Relaxed surfaces of Sn5As6 (P-3m1)

Miller indices refer to the conventional cell with roughly a = 4.0 Å, c = 20.1 Å. A slab's termination, or an adsorbate's site, needn't be the most stable one. Unless it was free, the lattice is the bulk crystal's, which may come from another functional.

A (0001) slab with H added as an adsorbate (As18HSn15), relaxed in RPBE with the first 27 atoms held:
34
Lattice="0 7.092 0 -6.1418 3.546 0 0 0 31.6621" pbc="T T F"
As -2.047 1.182 5.793
As -4.095 4.728 5.793
As 0 4.728 5.793
Sn 0 0 7.041
Sn -2.047 3.546 7.041
Sn -4.095 7.092 7.041
As 0 0 9.727
As -2.047 3.546 9.727
As -4.095 7.092 9.727
Sn -4.095 2.364 11.125
Sn 0 2.364 11.125
Sn -2.047 5.91 11.125
As -2.047 1.182 12.954
As -4.095 4.728 12.954
As 0 4.728 12.954
Sn 0 0 14.581
Sn -2.047 3.546 14.581
Sn -4.095 7.092 14.581
As -4.095 2.364 16.208
As 0 2.364 16.208
As -2.047 5.91 16.208
Sn -2.047 1.182 18.037
Sn -4.095 4.728 18.037
Sn 0 4.728 18.037
As 0 0 19.435
As -2.047 3.546 19.435
As -4.095 7.092 19.435
Sn -0.227 0.162 22.143
Sn -1.821 3.708 22.143
Sn -4.095 6.865 22.145
As -4.095 2.396 22.863
As -6.141 5.942 23.615
As -2.048 5.942 23.615
H -4.095 2.39 24.395
